Relaxed surfaces of ScZrBi2 (P-3m1)

Miller indices refer to the conventional cell with roughly a = 4.2 Å, c = 7.0 Å. A slab's termination, or an adsorbate's site, needn't be the most stable one. Unless it was free, the lattice is the bulk crystal's, which may come from another functional.

A (10-10) slab (4 Bi, 2 Sc and 2 Zr atoms), relaxed in RPBE:
8
Lattice="4.3191 0 0 0 7.0297 0 0 0 21.2341" pbc="T T F"
Bi 0 5.174 7.442
Sc 2.16 6.845 8.785
Zr 2.16 3.688 8.96
Bi 0 1.679 9.804
Bi 2.16 5.351 11.43
Zr 0 3.341 12.274
Sc 0 0.185 12.449
Bi 2.16 1.855 13.792

A (10-10) slab with N added as an adsorbate (8 Bi, 1 N, 4 Sc and 4 Zr atoms), relaxed in RPBE with the first 8 atoms held:
17
Lattice="4.3191 7.0297 0 -4.3191 7.0297 0 0 0 21.2341" pbc="T T F"
Bi 0 5.174 6.192
Bi 0 12.204 6.192
Sc -2.16 6.845 7.535
Sc 2.16 6.845 7.535
Zr -2.16 3.688 7.71
Zr 2.16 3.688 7.71
Bi 0 1.679 8.554
Bi 0 8.709 8.554
Bi -2.054 5.33 10.126
Bi 2.051 5.332 10.13
Zr 0 3.224 11.104
Sc -0.003 7.296 11.259
Zr 0.001 10.712 11.494
Sc 0.002 13.89 11.706
Bi -2.188 8.867 12.613
Bi 2.185 8.862 12.609
N 0.003 12.198 12.642

A (10-10) slab with N added as an adsorbate (8 Bi, 1 N, 4 Sc and 4 Zr atoms), relaxed in RPBE with the first 8 atoms held:
17
Lattice="4.3191 7.0297 0 -4.3191 7.0297 0 0 0 21.2341" pbc="T T F"
Bi 0 5.174 6.192
Bi 0 12.204 6.192
Sc -2.16 6.845 7.535
Sc 2.16 6.845 7.535
Zr -2.16 3.688 7.71
Zr 2.16 3.688 7.71
Bi 0 1.679 8.554
Bi 0 8.709 8.554
Bi -2.154 5.379 10.031
Bi 2.165 5.12 10.351
Sc -4.222 7.108 11.114
Sc -0.087 7.108 11.115
Zr -0.372 3.232 11.24
Zr 0.382 10.262 11.239
N 2.164 10.409 12.222
Bi -2.155 8.85 12.475
Bi 2.164 8.2 12.906

A (10-10) slab (8 Bi, 4 Sc and 4 Zr atoms), relaxed in RPBE with the first 8 atoms held:
16
Lattice="4.3191 7.0297 0 -4.3191 7.0297 0 0 0 21.2341" pbc="T T F"
Bi 0 5.174 6.192
Bi 0 12.204 6.192
Sc -2.16 6.845 7.535
Sc 2.16 6.845 7.535
Zr -2.16 3.688 7.71
Zr 2.16 3.688 7.71
Bi 0 1.679 8.554
Bi 0 8.709 8.554
Bi -2.166 5.35 10.181
Bi 2.161 5.351 10.178
Zr -0.001 3.346 11.019
Zr -0.004 10.368 11.03
Sc -0.004 0.189 11.201
Sc -0.001 7.211 11.195
Bi -2.163 8.883 12.539
Bi 2.158 8.884 12.539
